Relaxed structures: Fd-3m MgAl2O4(110) on Pnma Sb2Se3(100)

2 cells of MgAl2O4(110) on 2 of Sb2Se3(100), with [001] along [010]; the film is strained by +2.1% and −1.0% in the plane and +0.2% along its normal. The learned potential PET-MAD placed the film on the substrate, for up to three pairs of terminations. DFT then relaxed up to 6 Å on each side of the interface, with the rest of the substrate held and the rest of the film rigid, and the same atoms of each slab alone.

The strained slab of Fd-3m MgAl2O4(110) alone (56 Al, 28 Mg and 112 O atoms), relaxed in r2SCAN+rVV10:
196
Lattice="7.983 0 0 0 11.6356 0 0 0 33.6" pbc="T T F"
O 6.939 5.141 6.596
O 6.875 11.622 6.823
O 3.542 4.959 7.039
Al 5.351 4.939 7.103
O 3.527 10.876 7.059
Al 5.32 10.988 7.168
Mg 0.341 4.982 7.95
Mg 0.318 10.882 8.023
Mg 6.456 1.848 8.086
O 5.229 3.522 8.237
O 5.287 9.475 8.16
O 1.501 3.45 8.301
O 5.175 6.277 8.346
O 1.507 6.504 8.322
Mg 6.291 7.816 8.285
O 1.465 9.286 8.27
Al 3.236 9.495 8.325
O 1.496 0.705 8.371
Al 3.271 3.628 8.371
Al 3.256 6.26 8.38
Al 3.226 0.487 8.486
O 5.079 0.537 8.512
O 3.331 7.907 9.3
O 3.258 2.091 9.431
Al 1.315 2.099 9.548
Al 1.323 7.893 9.505
O 3.517 4.937 9.645
O 3.485 10.71 9.666
O 7.424 2.047 9.777
Al 5.399 4.944 9.763
O 7.259 4.963 9.783
O 7.438 7.872 9.79
Al 5.372 10.8 9.803
O 7.24 10.785 9.795
Mg 4.343 7.864 11.046
Al 7.384 0.608 11.085
O 1.268 0.786 11.106
Mg 4.379 2.055 11.058
O 1.258 3.321 11.092
Al 7.375 3.499 11.069
O 5.477 3.665 11.112
Mg 2.276 4.954 11.133
O 5.472 6.258 11.11
Al 7.391 6.408 11.081
O 1.285 6.61 11.083
O 1.272 9.128 11.074
Al 7.383 9.321 11.082
O 5.472 9.468 11.096
O 5.467 0.433 11.156
Mg 2.26 10.774 11.159
O 7.457 2.048 12.354
O 7.271 4.958 12.354
O 7.457 7.866 12.354
O 7.271 10.776 12.354
Al 1.377 2.048 12.515
Al 5.369 4.957 12.514
Al 1.377 7.866 12.515
Al 5.369 10.775 12.514
O 3.28 2.049 12.674
O 3.466 4.956 12.675
O 3.28 7.867 12.674
O 3.466 10.774 12.675
O 5.271 0.424 13.941
Al 3.372 0.594 13.941
O 1.474 0.763 13.941
Mg 6.347 2.05 13.942
O 1.478 3.33 13.941
Al 3.373 3.502 13.941
O 5.268 3.675 13.941
Mg 0.399 4.955 13.941
O 5.271 6.242 13.941
Al 3.372 6.411 13.941
O 1.474 6.581 13.941
Mg 6.347 7.868 13.942
O 1.478 9.148 13.941
Al 3.373 9.32 13.941
O 5.268 9.493 13.941
Mg 0.399 10.773 13.941
O 3.279 2.05 15.209
O 3.466 4.957 15.208
O 3.279 7.867 15.209
O 3.466 10.775 15.208
Al 1.377 2.048 15.369
Al 5.368 4.957 15.369
Al 1.377 7.866 15.369
Al 5.368 10.775 15.369
O 7.458 2.047 15.529
O 7.271 4.958 15.529
O 7.458 7.865 15.529
O 7.271 10.776 15.529
O 5.469 0.421 16.796
Al 7.364 0.593 16.796
O 1.277 0.766 16.796
Mg 4.39 2.046 16.796
O 1.279 3.333 16.796
Al 7.364 3.502 16.796
O 5.466 3.672 16.796
Mg 2.356 4.959 16.797
O 5.469 6.239 16.796
Al 7.364 6.411 16.796
O 1.277 6.584 16.796
Mg 4.39 7.864 16.796
O 1.279 9.151 16.796
Al 7.364 9.32 16.796
O 5.466 9.49 16.796
Mg 2.356 10.777 16.797
O 7.457 2.048 18.063
O 7.271 4.958 18.064
O 7.457 7.866 18.063
O 7.271 10.776 18.064
Al 1.377 2.048 18.224
Al 5.369 4.957 18.224
Al 1.377 7.866 18.224
Al 5.369 10.775 18.224
O 3.28 2.049 18.384
O 3.466 4.956 18.384
O 3.28 7.867 18.384
O 3.466 10.774 18.384
O 5.271 0.424 19.651
Al 3.372 0.594 19.651
O 1.474 0.763 19.651
Mg 6.347 2.05 19.652
O 1.478 3.33 19.651
Al 3.373 3.502 19.651
O 5.268 3.675 19.651
Mg 0.399 4.955 19.651
O 5.271 6.242 19.651
Al 3.372 6.411 19.651
O 1.474 6.581 19.651
Mg 6.347 7.868 19.652
O 1.478 9.148 19.651
Al 3.373 9.32 19.651
O 5.268 9.493 19.651
Mg 0.399 10.773 19.651
O 3.279 2.05 20.918
O 3.466 4.957 20.918
O 3.279 7.867 20.918
O 3.466 10.775 20.918
Al 1.377 2.048 21.078
Al 5.368 4.957 21.079
Al 1.377 7.866 21.078
Al 5.368 10.775 21.079
O 7.458 2.047 21.239
O 7.271 4.958 21.239
O 7.458 7.865 21.239
O 7.271 10.776 21.239
Mg 2.271 4.958 22.45
Mg 2.271 10.776 22.45
O 5.475 0.438 22.474
Al 7.388 0.595 22.508
O 1.275 0.785 22.496
Mg 4.361 2.047 22.529
O 1.274 3.314 22.495
Al 7.388 3.502 22.508
O 5.475 3.658 22.476
O 5.475 6.255 22.474
Al 7.388 6.412 22.508
O 1.275 6.603 22.496
Mg 4.361 7.865 22.529
O 1.274 9.132 22.495
Al 7.388 9.319 22.508
O 5.475 9.476 22.476
O 7.443 2.048 23.79
Al 5.394 4.957 23.813
O 7.253 4.958 23.804
O 7.443 7.866 23.79
Al 5.394 10.775 23.813
O 7.253 10.776 23.804
O 3.511 4.955 23.932
O 3.511 10.773 23.932
Al 1.328 2.051 24.057
Al 1.328 7.869 24.057
O 3.299 2.052 24.217
O 3.299 7.87 24.217
Al 3.254 0.457 25.193
Al 3.254 3.642 25.199
Al 3.254 6.275 25.193
Al 3.254 9.46 25.199
O 5.178 0.504 25.277
O 1.498 0.671 25.266
Mg 6.328 2.044 25.323
O 1.496 3.429 25.27
O 5.187 3.594 25.292
O 5.178 6.321 25.277
O 1.498 6.489 25.266
Mg 6.328 7.861 25.323
O 1.496 9.247 25.27
O 5.187 9.411 25.292
Mg 0.338 4.962 25.618
Mg 0.338 10.779 25.618
O 3.527 4.96 26.537
Al 5.336 4.964 26.484
O 3.527 10.777 26.537
Al 5.336 10.782 26.484
O 6.937 4.992 26.988
O 6.937 10.81 26.988
